Relaxed structures from a DFT study of interstitial O in amorphous In-Ga-Zn oxide (In:Ga:Zn = 1:4:1)

They can include metastable forms and reference structures, such as a clean host or a free molecule. Learned potentials proposed many of the starting structures, and made any amorphous part.

A periodic cell (Ga48In12O103Zn12, charge -2), relaxed in HSE06:
175
Lattice="12.8856 0 0 0 12.8856 0 0 0 12.8856" pbc="T T T"
In 1.755 3.35 0.119
O 9.743 4.447 0.14
In 11.919 8.287 0.066
O 12.169 3.124 0.288
O 7.412 3.387 0.327
Ga 1.981 7.791 0.265
O 3.916 4.066 0.394
O 4.573 12.086 0.419
Ga 6.301 0.142 0.452
Ga 9.086 2.589 0.604
O 5.833 8.41 0.665
O 8.481 0.785 0.81
Ga 1.779 10.756 0.934
O 5.395 1.645 1.048
O 3.638 6.7 0.999
O 2.876 9.246 1.014
Ga 11.447 11.721 0.995
O 12.783 10.404 1.232
O 12.339 0.427 1.264
Ga 10.34 6.028 1.327
O 8.216 9.017 1.324
O 0.639 7.547 1.496
Ga 7.361 7.313 1.585
Zn 6.447 10.056 1.615
O 1.545 4.611 1.799
O 6.914 11.845 1.762
In 3.759 0.628 1.893
O 10.896 8.025 1.896
Ga 4.395 8.165 1.863
O 9.921 11.306 1.892
O 2.114 2 1.955
Zn 3.54 5.066 2.044
O 2.078 12.212 1.983
Ga 11.678 3.307 2.106
O 10.053 2.497 2.197
Ga 8.575 12.503 2.221
O 8.747 6.134 2.328
O 11.557 5.11 2.381
Ga 0.798 0.696 2.5
O 5.937 6.863 2.732
Zn 9.715 9.457 2.726
Zn 0.399 6.013 2.8
O 5.036 9.54 2.87
In 12.67 9.077 2.957
O 12.877 2.457 3.283
Ga 1.657 3.438 3.295
O 3.471 4.053 3.728
O 4.17 1.226 3.84
O 8.424 0.283 3.917
O 6.185 3.825 3.864
Zn 9.688 1.815 3.974
Ga 9.125 6.648 4.041
O 2.983 7.077 3.988
O 8.664 8.373 3.978
O 1.482 9.863 4.021
O 11.225 10.093 4.012
O 0.785 0.177 4.303
O 0.179 7.499 4.278
O 1.104 4.888 4.415
Ga 6.031 6.71 4.526
Ga 4.888 2.77 4.552
O 3.532 11.653 4.705
In 4.873 10.074 4.785
O 9.196 3.456 4.934
Ga 2.972 5.467 4.941
Ga 1.981 8.302 4.928
Ga 1.71 11.553 4.862
O 11.028 0.927 4.988
O 10.531 6.134 5.049
Ga 7.475 3.898 5.059
O 7.688 5.92 5.141
Ga 12.731 1.634 5.311
Ga 4.647 0.143 5.357
O 6.185 8.376 5.441
O 6.076 11.655 5.384
Ga 7.798 12.256 5.405
O 8.883 10.737 5.599
O 5.99 1.447 5.654
O 4.781 5.934 5.67
Ga 11.962 7.245 5.695
Zn 8.045 9.028 5.675
Ga 10.759 10.445 5.72
O 1.425 2.642 5.824
O 11.852 3.435 5.816
Ga 10.377 4.454 5.973
O 3.617 9.005 6.035
Ga 0.553 4.364 6.247
O 4.151 3.368 6.271
O 11.197 8.731 6.49
O 1.213 11.185 6.594
O 3.378 0.592 6.744
O 2.249 5.279 6.68
O 1.269 8.153 6.683
O 6.927 3.825 6.808
In 10.462 0.537 6.909
O 12.448 5.947 6.864
O 8.384 0.217 6.98
Ga 2.803 2.314 7
Ga 5.282 4.679 7.055
Ga 8.077 6.127 7.084
O 11.206 11.514 7.124
O 12.573 1.042 7.248
In 5.116 7.899 7.204
O 8.629 7.885 7.174
Zn 6.421 1.989 7.465
O 9.477 5.047 7.501
In 2.399 9.866 7.565
O 6.358 6.263 7.738
Ga 1.9 6.755 7.695
Ga 10.277 8.273 7.996
Zn 0.156 12.047 8.001
O 4.075 11.095 8.06
O 0.091 3.933 8.223
O 10.296 2.174 8.292
O 3.524 7.341 8.357
Ga 12.117 2.381 8.471
Ga 3.613 12.865 8.53
O 6.244 9.16 8.566
O 4.939 1.513 8.698
Ga 12.148 5.54 8.738
Ga 8.104 12.766 8.783
O 2.52 2.518 8.92
O 5.102 4.38 8.863
O 11.007 6.996 9.053
O 9.515 9.549 9.081
O 6.5 12.06 9.147
O 1.813 12.731 9.101
O 0.941 6.318 9.222
O 7.559 1.632 9.265
Ga 5.378 10.654 9.262
Ga 7.856 8.768 9.417
O 2.163 9.405 9.546
O 8.019 6.983 9.745
Ga 4.125 3.127 9.768
Zn 9.58 5.858 9.794
O 12.557 10.888 9.78
In 9.214 2.811 9.915
In 6.33 5.714 9.915
O 9.422 12.385 9.95
Ga 1.506 1.348 10.085
O 12.534 1.56 10.071
O 11.048 4.536 10.195
Zn 3.416 8.09 10.182
Ga 5.881 0.844 10.265
In 10.629 10.784 10.441
O 4.21 12.725 10.399
O 8.18 4.52 10.499
Ga 1.734 5.515 10.63
Ga 1.043 10.169 10.74
O 3.272 4.545 10.794
O 5.004 7.106 10.853
O 4.649 10.058 10.889
O 5.167 2.411 11.141
O 7.558 9.35 11.183
O 6.946 0.152 11.649
O 2.556 6.882 11.626
O 0.61 4.658 11.72
Zn 5.795 8.678 11.682
Ga 3.833 11.548 11.72
Zn 8.954 0.188 11.781
O 9.885 1.996 11.757
O 1.502 1.607 11.905
O 0.719 8.794 11.941
Ga 11.607 4.621 12.009
O 5.973 5.038 12
O 10.346 9.291 11.97
O 2.019 11.218 12.004
In 12.048 1.269 12.113
Ga 4.197 5.753 12.111
O 11.01 12.213 12.135
Ga 7.964 4.951 12.351
Ga 8.697 8.644 12.431
O 11.248 6.368 12.59
Ga 5.554 3.165 12.802
O 8.12 6.812 12.767
